Relaxed point defects in Hf2N2Te (C2/c)

Each is one defect in a periodic cell, named by the atoms that it adds and removes. Nearby atoms may have rearranged, and its site needn't be the most stable one. Unless it was free, the lattice is the bulk crystal's, which may come from another functional.

One N vacancy (Hf24N23Te12, charge +3), loosely relaxed in r2SCAN:
59
Lattice="4.4918 -6.1444 7.0163 4.4918 6.1444 7.0163 -8.6295 -6.1444 6.9192" pbc="T T T"
Te -0.562 -0.927 1.664
Hf 1.031 -0.227 4.097
N 1.764 -2.059 4.316
Te -1.519 -3.269 5.223
N 1.699 0.157 6.046
N 1.77 -4.088 6.172
Hf -4.226 -4.075 6.266
Hf 2.357 -2.039 6.385
Hf 2.393 2.027 6.633
Hf -6.478 -6.095 7.563
Hf 0.167 -4.091 7.599
Hf 0.11 0.019 7.617
N 0.769 -6.167 7.739
N -5.748 -4.071 7.719
N 0.817 -1.984 7.753
N 0.791 2.062 7.862
Te -2.53 -4.911 8.654
Te -2.583 -0.775 8.68
Te 4.006 -2.96 8.787
Te 3.994 1.135 8.83
N 0.618 -8.173 9.642
Hf -5.078 -4.077 9.623
N 0.629 -4.078 9.619
N -6.047 -5.921 9.749
N 0.616 0.01 9.652
Hf -5.258 -8.218 9.799
Hf 1.274 -6.152 9.837
Hf 1.277 -2.031 9.864
Hf 1.269 2.054 9.911
Hf -0.926 -8.159 11.089
Hf -0.916 -4.082 11.097
Hf 5.52 -1.8 11.102
Hf -0.938 0.003 11.092
Hf 5.652 2.069 11.162
N -0.262 -6.125 11.286
N -0.28 -2.05 11.289
N 6.238 0.038 11.321
N -0.296 2.056 11.281
Te -3.616 -7.479 12.213
Te 2.96 -5.288 12.225
Te -3.66 -3.435 12.195
Te 2.866 -1.201 12.269
N 6.126 -2.215 13.017
N -0.402 -8.174 13.142
N -0.439 0.01 13.149
N -0.434 -4.082 13.173
Hf 0.237 -6.128 13.332
Hf 0.215 -2.004 13.339
Hf 6.812 -0.005 13.381
Hf -1.958 -8.199 14.568
Hf -1.941 -4.092 14.597
Hf 4.584 -2.08 14.613
N -1.324 -6.16 14.822
N -1.336 -1.982 14.842
Te 1.917 -2.809 15.7
N -1.483 -8.288 16.733
N -1.368 -4.079 16.675
Hf -0.763 -6.16 16.812
Te 0.872 -5.45 19.233

One N vacancy (Hf24N23Te12, charge -3, atomic moments summing to 1.3 μB), relaxed in r2SCAN:
59
Lattice="4.4918 -6.1444 7.0163 4.4918 6.1444 7.0163 -8.6295 -6.1444 6.9192" pbc="T T T"
Te -0.529 -0.663 1.729
Hf 1.218 0.013 4.157
N 1.773 -2.065 4.313
Te -1.542 -3.405 5.221
Hf 2.313 2.056 6.141
N 1.658 -4.107 6.193
N 1.682 -0.041 6.205
Hf -4.273 -4.095 6.343
Hf 2.279 -2.05 6.366
Hf -6.42 -6.114 7.61
Hf 0.12 -4.111 7.626
Hf 0.16 0.032 7.589
N -5.814 -4.095 7.734
N 0.738 -6.146 7.821
N 0.73 -2.054 7.82
N 0.748 2.049 7.811
Te -2.589 -4.724 8.719
Te -2.583 -0.653 8.705
Te 3.98 1.408 8.75
Te 3.976 -2.729 8.753
N -5.895 -6.176 9.596
N 0.65 -8.194 9.67
N 0.664 -4.098 9.677
N 0.656 0.003 9.673
Hf -5.315 -8.191 9.795
Hf 1.268 -6.162 9.842
Hf 1.263 -2.047 9.839
Hf 1.271 2.044 9.816
Hf -5.413 -4.099 9.992
Hf -0.894 -8.202 11.103
Hf -0.898 -4.094 11.099
Hf 5.676 -2.037 11.149
Hf -0.893 0.019 11.101
Hf 5.666 2.043 11.141
N -0.292 -6.155 11.281
N -0.297 -2.049 11.277
N 6.265 0.004 11.328
N -0.295 2.045 11.281
Te -3.622 -7.512 12.188
Te 2.959 -5.441 12.241
Te -3.589 -3.396 12.196
Te 2.921 -1.358 12.253
N -0.369 -8.198 13.145
N -0.371 -4.1 13.138
N -0.381 -0.003 13.144
N 6.166 -2.029 13.203
Hf 0.231 -6.144 13.328
Hf 0.222 -2.038 13.325
Hf 6.776 -0.007 13.384
Hf -1.929 -8.231 14.61
Hf -1.94 -4.102 14.581
Hf 4.651 -2.093 14.601
N -1.314 -6.14 14.741
N -1.324 -2.053 14.744
Te 1.898 -2.7 15.733
N -1.433 -8.167 16.612
N -1.425 -4.099 16.614
Hf -0.823 -6.156 16.81
Te 0.868 -5.466 19.19

One N vacancy (Hf24N23Te12, charge +1), relaxed in r2SCAN:
59
Lattice="4.4918 -6.1444 7.0163 4.4918 6.1444 7.0163 -8.6295 -6.1444 6.9192" pbc="T T T"
Te -0.533 -0.775 1.702
Hf 1.13 -0.07 4.121
N 1.741 -2.033 4.307
Te -1.543 -3.34 5.226
N 1.691 0.049 6.129
N 1.714 -4.093 6.166
Hf -4.246 -4.086 6.303
Hf 2.314 -2.03 6.367
Hf 2.332 2.037 6.435
Hf -6.45 -6.133 7.566
Hf 0.141 -4.098 7.602
Hf 0.124 0.004 7.614
N 0.755 -6.15 7.777
N -5.785 -4.09 7.758
N 0.773 -2.023 7.782
N 0.779 2.055 7.81
Te -2.582 -4.827 8.706
Te -2.583 -0.718 8.692
Te 3.993 -2.834 8.775
Te 3.977 1.282 8.752
N 0.639 -4.087 9.644
N 0.637 -8.186 9.651
N -5.96 -6.075 9.662
N 0.633 0.008 9.654
Hf -5.292 -8.194 9.799
Hf 1.273 -6.146 9.843
Hf -5.229 -4.103 9.756
Hf 1.276 -2.048 9.85
Hf 1.275 2.048 9.867
Hf -0.908 -8.178 11.097
Hf -0.909 -4.085 11.104
Hf 5.613 -1.952 11.136
Hf -0.916 0.006 11.096
Hf 5.652 2.062 11.152
N -0.271 -6.141 11.287
N -0.278 -2.049 11.285
N 6.221 0.001 11.315
N -0.28 2.049 11.286
Te -3.62 -7.5 12.199
Te 2.964 -5.357 12.225
Te -3.619 -3.41 12.203
Te 2.914 -1.28 12.251
N 6.162 -2.105 13.125
N -0.411 0.004 13.148
N -0.397 -8.19 13.151
N -0.397 -4.093 13.16
Hf 0.237 -6.134 13.336
Hf 0.229 -2.028 13.334
Hf 6.791 -0.006 13.375
Hf -1.944 -8.204 14.588
Hf -1.945 -4.094 14.587
Hf 4.61 -2.067 14.623
N -1.322 -6.147 14.787
N -1.322 -2.023 14.794
Te 1.914 -2.761 15.721
N -1.44 -8.228 16.68
N -1.409 -4.083 16.656
Hf -0.8 -6.157 16.813
Te 0.869 -5.461 19.22

One N vacancy (Hf24N23Te12, charge -1, atomic moments summing to 1.3 μB), loosely relaxed in r2SCAN:
59
Lattice="4.4918 -6.1444 7.0163 4.4918 6.1444 7.0163 -8.6295 -6.1444 6.9192" pbc="T T T"
Te -0.528 -0.721 1.715
Hf 1.145 0.002 4.14
N 1.741 -2.037 4.308
Te -1.545 -3.354 5.231
N 1.685 -4.106 6.176
N 1.693 0.006 6.171
Hf -4.258 -4.085 6.32
Hf 2.299 -2.035 6.357
Hf 2.313 2.044 6.367
Hf -6.435 -6.115 7.597
Hf 0.131 -4.106 7.603
Hf 0.14 -0.002 7.614
N -5.801 -4.081 7.739
N 0.752 -6.16 7.79
N 0.749 -2.042 7.799
N 0.758 2.047 7.818
Te -2.561 -4.762 8.677
Te 3.984 -2.775 8.741
Te -2.574 -0.684 8.688
Te 3.988 1.32 8.76
N 0.639 -8.19 9.654
N -5.922 -6.101 9.669
N 0.652 -4.095 9.654
N 0.643 0.004 9.663
Hf -5.313 -8.19 9.81
Hf 1.274 -6.151 9.84
Hf -5.308 -4.084 9.821
Hf 1.278 -2.055 9.843
Hf 1.274 2.047 9.851
Hf -0.9 -8.184 11.097
Hf -0.904 -4.084 11.096
Hf 5.656 -2.055 11.13
Hf -0.904 0.008 11.097
Hf 5.647 2.047 11.148
N -0.279 -6.142 11.282
N -0.284 -2.047 11.282
N 6.244 -0.018 11.32
N -0.285 2.049 11.282
Te -3.619 -7.529 12.203
Te 2.953 -5.389 12.246
Te -3.621 -3.45 12.194
Te 2.918 -1.317 12.246
N -0.378 -8.186 13.144
N -0.39 -4.085 13.151
N 6.171 -2.092 13.157
N -0.406 0.007 13.151
Hf 0.235 -6.127 13.33
Hf 0.227 -2.028 13.332
Hf 6.78 -0.013 13.376
Hf -1.932 -8.197 14.591
Hf -1.945 -4.098 14.595
Hf 4.621 -2.086 14.608
N -1.319 -6.134 14.76
N -1.318 -2.019 14.786
Te 1.906 -2.736 15.718
N -1.418 -8.185 16.63
N -1.421 -4.085 16.637
Hf -0.814 -6.154 16.828
Te 0.87 -5.485 19.214

One N vacancy (Hf24N23Te12, charge +2, atomic moments summing to 0.5 μB), relaxed in r2SCAN:
59
Lattice="4.4918 -6.1444 7.0163 4.4918 6.1444 7.0163 -8.6295 -6.1444 6.9192" pbc="T T T"
Te -0.545 -0.849 1.691
Hf 1.087 -0.149 4.107
N 1.748 -2.045 4.311
Te -1.536 -3.305 5.229
N 1.694 0.085 6.097
N 1.735 -4.09 6.167
Hf -4.238 -4.081 6.287
Hf 2.335 -2.037 6.38
Hf 2.356 2.029 6.523
Hf -6.463 -6.12 7.562
Hf 0.152 -4.094 7.604
Hf 0.116 0.007 7.616
N -5.77 -4.082 7.744
N 0.762 -6.153 7.763
N 0.794 -2.007 7.772
N 0.786 2.058 7.83
Te -2.566 -4.858 8.688
Te -2.584 -0.742 8.692
Te 3.997 -2.894 8.786
Te 3.98 1.213 8.778
N 0.632 -8.179 9.647
N 0.633 -4.081 9.635
N -5.993 -6.026 9.693
Hf -5.167 -4.095 9.695
N 0.627 0.009 9.652
Hf -5.276 -8.207 9.793
Hf 1.275 -6.147 9.843
Hf 1.278 -2.04 9.858
Hf 1.273 2.051 9.886
Hf -0.914 -8.17 11.094
Hf -0.912 -4.083 11.102
Hf 5.575 -1.877 11.125
Hf -0.924 0.005 11.094
Hf 5.645 2.066 11.156
N -0.264 -6.134 11.287
N -0.278 -2.049 11.286
N 6.225 0.019 11.317
N -0.285 2.052 11.283
Te -3.616 -7.499 12.201
Te 2.966 -5.32 12.218
Te -3.639 -3.426 12.203
Te 2.897 -1.236 12.254
N -0.4 -8.182 13.148
N 6.148 -2.138 13.087
N -0.422 0.007 13.149
N -0.412 -4.088 13.165
Hf 0.24 -6.13 13.334
Hf 0.225 -2.017 13.335
Hf 6.801 -0.004 13.382
Hf -1.952 -8.198 14.577
Hf -1.943 -4.094 14.587
Hf 4.599 -2.068 14.62
N -1.321 -6.151 14.801
N -1.328 -2.008 14.811
Te 1.916 -2.78 15.713
N -1.455 -8.244 16.699
N -1.399 -4.079 16.663
Hf -0.783 -6.157 16.81
Te 0.871 -5.46 19.221

One N vacancy (Hf24N23Te12, charge -2, atomic moments summing to 2 μB), relaxed in r2SCAN:
59
Lattice="4.4918 -6.1444 7.0163 4.4918 6.1444 7.0163 -8.6295 -6.1444 6.9192" pbc="T T T"
Te -0.523 -0.676 1.729
Hf 1.2 0.047 4.149
N 1.758 -2.045 4.307
Te -1.545 -3.386 5.223
N 1.674 -4.103 6.184
N 1.688 -0.01 6.191
Hf -4.266 -4.093 6.33
Hf 2.31 2.063 6.263
Hf 2.283 -2.037 6.354
Hf -6.425 -6.124 7.6
Hf 0.129 -4.108 7.613
Hf 0.147 0.022 7.597
N -5.805 -4.091 7.739
N 0.746 -6.148 7.809
N 0.74 -2.043 7.808
N 0.756 2.053 7.814
Te -2.58 -4.752 8.708
Te -2.583 -0.673 8.7
Te 3.978 -2.742 8.752
Te 3.981 1.374 8.754
N -5.887 -6.15 9.609
N 0.645 -8.191 9.666
N 0.657 -4.095 9.666
N 0.648 0.005 9.666
Hf -5.317 -8.186 9.807
Hf 1.27 -6.156 9.843
Hf 1.268 -2.049 9.838
Hf 1.272 2.045 9.833
Hf -5.351 -4.1 9.892
Hf -0.9 -8.195 11.1
Hf -0.9 -4.091 11.098
Hf 5.663 -2.058 11.147
Hf -0.9 0.013 11.099
Hf 5.66 2.047 11.145
N -0.288 -6.151 11.281
N -0.292 -2.049 11.279
N 6.251 -0.012 11.324
N -0.29 2.045 11.282
Te -3.622 -7.516 12.197
Te 2.956 -5.426 12.24
Te -3.606 -3.419 12.186
Te 2.923 -1.348 12.248
N -0.381 -8.196 13.145
N -0.382 -4.099 13.144
N -0.389 -0.002 13.146
N 6.172 -2.05 13.195
Hf 0.231 -6.141 13.328
Hf 0.222 -2.039 13.328
Hf 6.78 -0.008 13.376
Hf -1.936 -8.22 14.601
Hf -1.942 -4.101 14.591
Hf 4.636 -2.081 14.611
N -1.316 -6.145 14.756
N -1.325 -2.045 14.758
Te 1.902 -2.719 15.727
N -1.434 -8.189 16.628
N -1.423 -4.098 16.627
Hf -0.824 -6.159 16.82
Te 0.868 -5.47 19.197

One N vacancy (Hf24N23Te12, charge -4, atomic moments summing to 0.7 μB), loosely relaxed in r2SCAN:
59
Lattice="4.4918 -6.1444 7.0163 4.4918 6.1444 7.0163 -8.6295 -6.1444 6.9192" pbc="T T T"
Te -0.535 -0.639 1.72
Hf 1.233 0.048 4.153
N 1.787 -2.068 4.318
Te -1.541 -3.397 5.214
Hf 2.329 2.069 6.146
N 1.655 -4.109 6.198
N 1.681 -0.033 6.207
Hf -4.275 -4.095 6.351
Hf 2.268 -2.045 6.378
Hf -6.42 -6.101 7.637
Hf 0.112 -4.118 7.624
Hf 0.157 0.04 7.581
N -5.811 -4.091 7.726
N 0.733 -6.149 7.82
N 0.715 -2.054 7.815
N 0.745 2.049 7.818
Te -2.554 -4.724 8.681
Te 3.954 -2.673 8.743
Te -2.583 -0.654 8.71
Te 3.987 1.425 8.786
N -5.854 -6.187 9.595
N 0.641 -8.197 9.669
N 0.66 -4.097 9.671
N 0.645 0.004 9.669
Hf -5.314 -8.196 9.797
Hf 1.267 -6.164 9.838
Hf 1.261 -2.046 9.83
Hf 1.269 2.045 9.818
Hf -5.432 -4.096 10.028
Hf -0.894 -8.201 11.105
Hf -0.897 -4.089 11.097
Hf 5.69 -2.075 11.146
Hf -0.894 0.018 11.105
Hf 5.668 2.04 11.143
N -0.294 -6.152 11.277
N -0.297 -2.045 11.278
N 6.283 -0.009 11.337
N -0.299 2.045 11.281
Te -3.614 -7.522 12.191
Te 2.943 -5.46 12.241
Te -3.573 -3.438 12.178
Te 2.912 -1.365 12.25
N -0.362 -8.196 13.143
N -0.368 -4.097 13.135
N -0.385 -0.001 13.149
N 6.162 -2.026 13.222
Hf 0.229 -6.141 13.324
Hf 0.217 -2.036 13.327
Hf 6.778 -0.01 13.394
Hf -1.93 -8.234 14.611
Hf -1.945 -4.104 14.578
Hf 4.645 -2.099 14.594
N -1.314 -6.142 14.732
N -1.328 -2.058 14.741
Te 1.893 -2.713 15.729
N -1.432 -8.163 16.596
N -1.43 -4.109 16.606
Hf -0.824 -6.16 16.812
Te 0.862 -5.474 19.184

One Te vacancy (Hf24N24Te11, charge +2), relaxed in r2SCAN:
59
Lattice="4.4918 -6.1444 7.0163 4.4918 6.1444 7.0163 -8.6295 -6.1444 6.9192" pbc="T T T"
Te -0.518 -0.585 1.743
Hf 1.137 0.05 4.095
N 1.728 -2.046 4.272
N 1.755 2.069 4.312
Te -1.523 -3.451 5.222
N 1.636 0.012 6.137
N 1.702 -4.075 6.184
Hf 2.242 -2.006 6.238
Hf -4.227 -4.107 6.319
Hf 2.312 2.013 6.37
Hf -6.433 -6.121 7.55
Hf 0.154 -4.068 7.634
Hf 0.121 -0.007 7.625
N -5.824 -4.073 7.723
N 0.738 -6.124 7.808
N 0.856 -2.022 7.837
N 0.775 2.048 7.815
Te -2.587 -4.757 8.706
Te -2.587 -0.693 8.707
Te 3.976 1.049 8.752
N -5.911 -6.125 9.606
N 0.671 -8.191 9.677
N 0.651 -4.073 9.69
N 0.587 0.023 9.682
Hf -5.332 -8.201 9.758
Hf -5.327 -4.068 9.78
Hf 1.26 -6.121 9.863
Hf 1.146 -2.013 9.928
Hf 1.283 2.016 9.866
Hf -0.873 -8.189 11.087
Hf -0.945 -4.107 11.095
Hf -0.96 0.05 11.116
Hf 5.638 2.012 11.142
N -0.306 -6.142 11.28
N -0.363 -2.033 11.29
Hf 5.709 -2.007 11.274
N -0.28 2.061 11.297
N 6.313 0.011 11.375
Te 2.998 -1.525 12.05
Te 2.944 -5.467 12.24
Te -3.651 -3.451 12.196
Te -3.675 -7.667 12.378
N -0.318 -8.177 13.141
N -0.4 -4.083 13.134
N 6.221 -2.046 13.241
N -0.374 0.003 13.152
Hf 0.281 -6.093 13.315
Hf 0.194 -2.044 13.344
Hf 6.812 0.051 13.417
Hf -1.827 -8.157 14.502
Hf -1.963 -4.128 14.564
N -1.268 -6.122 14.748
Hf 4.651 -2.056 14.673
N -1.35 -2.048 14.753
Te 1.906 -2.637 15.721
N -1.536 -8.166 16.592
N -1.455 -4.096 16.615
Hf -0.803 -6.151 16.806
Te 0.87 -5.464 19.201

One Te vacancy (Hf24N24Te11, charge +1, atomic moments summing to 0.4 μB), relaxed in r2SCAN:
59
Lattice="4.4918 -6.1444 7.0163 4.4918 6.1444 7.0163 -8.6295 -6.1444 6.9192" pbc="T T T"
Te -0.516 -0.552 1.733
Hf 1.148 0.026 4.117
N 1.752 -2.049 4.302
N 1.749 2.06 4.308
Te -1.53 -3.448 5.227
N 1.71 -4.084 6.188
N 1.667 0.004 6.158
Hf -4.252 -4.098 6.321
Hf 2.293 -2.021 6.302
Hf 2.305 2.033 6.362
Hf -6.435 -6.136 7.558
Hf 0.158 -4.077 7.628
Hf 0.135 -0.013 7.623
N -5.841 -4.082 7.731
N 0.74 -6.133 7.801
N 0.831 -2.033 7.827
N 0.763 2.048 7.806
Te -2.587 -4.733 8.706
Te -2.585 -0.676 8.701
Te 3.975 1.2 8.755
N -5.913 -6.133 9.612
N 0.664 -8.194 9.67
N 0.667 -4.082 9.682
N 0.623 0.012 9.676
Hf -5.324 -8.2 9.78
Hf -5.331 -4.077 9.785
Hf 1.263 -6.136 9.856
Hf 1.225 -2.03 9.898
Hf 1.279 2.029 9.856
Hf -0.885 -8.191 11.099
Hf -0.92 -4.099 11.093
Hf -0.931 0.027 11.105
Hf 5.645 2.033 11.149
Hf 5.658 -2.022 11.209
N -0.299 -6.145 11.281
N -0.321 -2.04 11.277
N -0.282 2.055 11.292
N 6.284 0.004 11.354
Te 2.972 -1.502 12.135
Te -3.64 -3.447 12.186
Te -3.653 -7.644 12.293
Te 2.94 -5.481 12.256
N -0.397 -4.089 13.139
N -0.359 -8.185 13.154
N 6.197 -2.048 13.21
N -0.381 0 13.151
Hf 0.25 -6.116 13.326
Hf 0.205 -2.046 13.332
Hf 6.801 0.027 13.395
Hf -1.906 -8.174 14.532
Hf -1.96 -4.115 14.574
Hf 4.642 -2.056 14.65
N -1.304 -6.132 14.754
N -1.345 -2.05 14.759
Te 1.905 -2.592 15.724
N -1.51 -8.176 16.603
N -1.444 -4.095 16.623
Hf -0.814 -6.156 16.807
Te 0.869 -5.479 19.203

One Hf vacancy (Hf23N24Te12, charge -4), loosely relaxed in r2SCAN:
59
Lattice="4.4918 -6.1444 7.0163 4.4918 6.1444 7.0163 -8.6295 -6.1444 6.9192" pbc="T T T"
Te -0.564 -0.564 1.806
Hf 1.207 0.004 4.089
N 1.73 -2.067 4.341
N 1.713 2.077 4.33
Te -1.575 -3.415 5.223
N 1.684 -4.093 6.209
N 1.685 0.003 6.2
Hf 2.275 2.056 6.337
Hf -4.331 -4.151 6.366
Hf 2.279 -2.033 6.351
Hf 0.124 -4.104 7.622
Hf 0.116 -0.004 7.617
N 0.728 -6.142 7.788
N -5.741 -3.956 7.784
N 0.721 -2.044 7.796
N 0.721 2.057 7.79
Te -2.567 -4.825 8.703
Te -2.586 -0.733 8.68
Te 3.962 -2.684 8.766
Te 3.953 1.412 8.774
N 0.619 -8.184 9.638
N 0.662 -4.095 9.646
Hf -5.337 -8.144 9.724
Hf -5.327 -4.162 9.741
N 0.658 0.012 9.652
Hf 1.276 -6.168 9.818
N -5.779 -6.144 9.884
Hf 1.233 -2.047 9.857
Hf 1.218 2.056 9.853
Hf -0.925 -8.168 11.115
Hf -0.907 -4.094 11.099
N -0.323 -2.068 11.244
Hf 5.66 -2.03 11.151
Hf -0.898 0.022 11.16
N -0.341 2.082 11.24
Hf 5.64 2.062 11.158
N -0.288 -6.141 11.255
N 6.25 0.019 11.378
Te -3.613 -7.625 12.23
Te 2.924 -5.434 12.248
Te -3.633 -3.508 12.189
Te 2.965 -1.384 12.218
N -0.145 0.011 13.002
N -0.387 -8.155 13.105
N -0.404 -4.113 13.104
N 6.192 -2.038 13.219
Hf 0.233 -6.131 13.317
Hf 0.153 -1.981 13.375
Hf 6.829 0.019 13.397
Hf -1.893 -8.178 14.609
Hf -1.922 -4.093 14.581
Hf 4.614 -2.047 14.614
N -1.277 -6.125 14.778
N -1.28 -2.158 14.781
Te 1.886 -2.742 15.701
N -1.442 -8.143 16.683
N -1.482 -4.108 16.661
Hf -0.817 -6.116 16.868
Te 0.877 -5.604 19.176

One interstitial N atom (Hf24N25Te12, charge +1), loosely relaxed in r2SCAN:
61
Lattice="4.4918 -6.1444 7.0163 4.4918 6.1444 7.0163 -8.6295 -6.1444 6.9192" pbc="T T T"
N -0.178 -0.284 0.645
Te -0.675 -1.245 2.317
Hf 1.272 0.01 4.226
N 1.826 2.079 4.343
N 1.9 -2.047 4.379
Te -1.51 -3.409 5.2
N 1.787 -4.08 6.228
N 1.773 0.027 6.237
Hf -4.313 -4.081 6.327
Hf 2.398 -2.027 6.406
Hf 2.342 2.11 6.363
Hf -6.613 -6.126 7.505
Hf 0.195 -4.085 7.608
Hf 0.191 0.007 7.637
N -5.882 -4.072 7.722
N 0.869 -6.117 7.814
N 0.798 -2.033 7.806
N 0.753 2.094 7.774
Te -2.53 -0.623 8.532
Te -2.608 -4.734 8.682
Te 4.01 -2.739 8.793
Te 3.994 1.49 8.796
N -6.018 -6.119 9.553
N 0.678 0.035 9.65
N 0.534 -8.17 9.655
Hf -5.317 -4.088 9.747
N 0.611 -4.067 9.673
Hf -5.286 -8.158 9.751
Hf 1.137 -6.142 9.88
Hf 1.263 -2.037 9.865
Hf 1.215 2.093 9.853
Hf -0.99 -8.184 11.098
Hf -0.948 -4.029 11.099
Hf -0.931 0.052 11.08
Hf 5.73 -1.98 11.175
Hf 5.754 2.069 11.22
N -0.381 -6.12 11.284
N -0.301 -2.005 11.262
N -0.284 2.073 11.275
N 6.394 0.03 11.356
Te 3.011 -5.482 12.048
Te -3.622 -7.274 12.168
Te -3.62 -3.204 12.172
Te 2.976 -1.338 12.237
N -0.426 -8.183 13.133
N -0.381 -4.055 13.124
N -0.475 0.032 13.111
N 6.258 -1.999 13.224
Hf 0.174 -6.125 13.318
Hf 0.189 -1.971 13.323
Hf 6.996 0.024 13.446
Hf -1.941 -4.056 14.537
Hf -1.972 -8.165 14.567
Hf 4.646 -2.005 14.599
N -1.344 -6.107 14.73
N -1.384 -2.001 14.733
Te 1.889 -2.668 15.651
N -1.401 -8.157 16.598
N -1.436 -4.05 16.58
Hf -0.771 -6.093 16.783
Te 0.954 -5.098 18.936

One interstitial N atom (Hf24N25Te12, charge +3), loosely relaxed in r2SCAN:
61
Lattice="4.4918 -6.1444 7.0163 4.4918 6.1444 7.0163 -8.6295 -6.1444 6.9192" pbc="T T T"
Hf 1.177 0.027 4.227
N 1.771 2.083 4.337
N 1.79 -2.015 4.361
Te -1.521 -3.336 5.215
N 1.744 -4.071 6.223
N 1.705 0.047 6.218
Hf -4.267 -4.063 6.342
Hf 2.306 -2.01 6.388
Hf 2.29 2.131 6.362
N 4.482 -5.974 7.076
Hf -6.476 -6.128 7.564
N -5.865 -4.07 7.716
Hf 0.168 -4.08 7.652
Hf 0.157 0.04 7.655
N 0.742 -2.015 7.818
N 0.758 2.105 7.822
N 0.851 -6.112 7.861
Te 4.045 4.479 8.57
Te -2.587 -4.695 8.71
Te 3.979 -2.442 8.774
Te -2.599 -0.511 8.769
Te 3.975 1.364 8.783
N -6.031 -6.105 9.594
N 0.62 -8.152 9.697
N 0.656 -4.066 9.687
N 0.708 0.037 9.668
Hf -5.312 -8.158 9.794
Hf -5.362 -4.061 9.771
Hf 1.214 -6.135 9.929
Hf 1.285 -2.033 9.871
Hf 1.244 2.105 9.887
Hf -0.927 -8.169 11.115
Hf -0.894 -4.021 11.112
Hf -0.797 0.014 11.124
Hf 5.638 -1.988 11.189
Hf 5.687 2.088 11.224
N -0.32 -6.104 11.299
N -0.237 -2.018 11.305
N -0.285 2.079 11.305
N 6.289 0.033 11.358
Te 2.987 -5.44 12.118
Te -3.638 -7.544 12.178
Te -3.627 -3.291 12.17
Te 2.964 -1.261 12.288
N -0.371 -8.157 13.16
N -0.366 -4.051 13.153
N 6.144 -2.009 13.195
N -0.375 0.032 13.163
Hf 0.204 -6.098 13.338
Hf 0.286 -1.996 13.366
Hf 6.839 0.028 13.434
Hf -1.947 -8.171 14.539
Hf -1.919 -4.018 14.55
N -1.377 -6.094 14.716
Hf 4.612 -2.005 14.653
N -1.265 -2.002 14.759
Te 1.913 -2.69 15.744
N -1.469 -8.163 16.597
N -1.459 -4.041 16.621
Hf -0.909 -6.127 16.75
Te 0.935 -5.611 18.998

One interstitial N atom (Hf24N25Te12, charge -1), loosely relaxed in r2SCAN:
61
Lattice="4.4918 -6.1444 7.0163 4.4918 6.1444 7.0163 -8.6295 -6.1444 6.9192" pbc="T T T"
Te -0.57 -0.677 1.77
Hf 1.134 0.013 4.143
N 1.826 -2.035 4.321
N 1.748 2.058 4.338
Te -1.424 -2.915 4.765
N 1.535 -4.086 6.163
N 1.632 -0.004 6.192
Hf -4.052 -4.061 6.4
Hf 2.229 -2.058 6.388
Hf 2.266 2.073 6.368
N -1.97 -3.798 6.605
Hf -6.382 -6.105 7.566
Hf -0.115 -4.075 7.565
Hf 0.061 0.014 7.606
N 0.651 -6.127 7.784
N -5.726 -4.076 7.798
N 0.645 -2.038 7.782
N 0.713 2.069 7.782
Te 3.983 1.295 8.717
Te 3.925 -2.767 8.766
Te -2.596 -0.837 8.799
Te -2.709 -5.166 9.093
N 0.569 -8.16 9.627
N -5.969 -6.126 9.638
N 0.518 -4.076 9.645
N 0.605 0.019 9.643
Hf -5.267 -8.165 9.816
Hf 1.199 -6.107 9.818
Hf -5.287 -4.103 9.84
Hf 1.195 -2.065 9.826
Hf 1.254 2.055 9.809
Hf -0.884 -8.191 11.148
Hf -0.952 -4.09 11.134
Hf 5.666 2.064 11.115
Hf 5.63 -2.018 11.155
Hf -0.875 0.049 11.156
N -0.257 -6.147 11.343
N -0.293 -2.033 11.324
N 6.282 0.015 11.334
N -0.174 2.063 11.348
Te 2.917 -5.189 12.243
Te 2.925 -1.114 12.185
Te -3.609 -7.513 12.255
Te -3.65 -3.299 12.269
N -0.314 -8.182 13.189
N -0.394 -4.085 13.178
N 6.116 -2.026 13.198
N -0.325 0.015 13.189
Hf 0.276 -6.112 13.364
Hf 0.265 -2.031 13.353
Hf 6.705 0.044 13.402
Hf -1.885 -8.212 14.592
Hf -1.926 -4.085 14.598
Hf 4.536 -2.039 14.621
N -1.298 -6.135 14.793
N -1.291 -2.015 14.788
Te 1.906 -2.945 15.744
N -1.385 -4.075 16.636
N -1.438 -8.181 16.657
Hf -0.786 -6.151 16.823
Te 0.887 -5.413 19.254

One interstitial N atom (Hf24N25Te12, charge -3), relaxed in r2SCAN:
61
Lattice="4.4918 -6.1444 7.0163 4.4918 6.1444 7.0163 -8.6295 -6.1444 6.9192" pbc="T T T"
Te -0.609 -0.521 1.589
Hf 1.028 -0.083 4.151
N 1.983 -1.986 4.341
N 1.677 2.031 4.33
Te -1.208 -2.629 4.628
N 1.634 -4.046 6.13
N 1.585 0.001 6.188
Hf 2.233 2.062 6.339
Hf -3.989 -4.097 6.448
Hf 2.258 -2.04 6.419
N -2.125 -4.088 7.093
Hf -6.4 -6.088 7.522
Hf -0.195 -4.024 7.453
Hf 0.054 0.027 7.635
N 0.595 -6.1 7.723
N -5.714 -4.085 7.804
N 0.647 -2.006 7.787
N 0.734 2.089 7.801
Te 4.017 1.301 8.648
Te 3.872 -2.728 8.839
Te -2.574 -0.935 8.773
Te -2.999 -5.71 9.413
N 0.576 -8.12 9.599
N -6.148 -6.126 9.59
N 0.354 -4.081 9.581
N 0.66 0.038 9.638
Hf -5.164 -8.016 9.787
Hf 1.156 -6.059 9.762
Hf 1.15 -2.095 9.805
Hf 1.341 2.123 9.812
Hf -5.355 -4.161 9.863
Hf -1.025 -4.123 11.145
Hf 5.625 -2.012 11.135
Hf -0.83 0.087 11.131
Hf 5.722 2.171 11.103
Hf -0.839 -8.199 11.165
N -0.33 -2.037 11.314
N 6.253 0.047 11.289
N -0.068 2.093 11.337
N -0.235 -6.144 11.353
Te 2.875 -5.093 12.215
Te 2.905 -1.067 12.186
Te -3.671 -3.328 12.301
Te -3.548 -7.747 12.399
N -0.401 -4.076 13.15
N -0.317 0.021 13.149
N -0.258 -8.166 13.207
N 6.095 -2.026 13.168
Hf 0.283 -2.014 13.317
Hf 0.309 -6.096 13.365
Hf 6.656 0.076 13.369
Hf -1.796 -8.206 14.607
Hf -1.887 -4.054 14.632
Hf 4.521 -2.031 14.597
N -1.255 -6.11 14.809
N -1.245 -1.981 14.77
Te 1.964 -3.099 15.726
N -1.315 -4.02 16.631
N -1.413 -8.185 16.692
Hf -0.783 -6.12 16.842
Te 0.938 -5.474 19.172
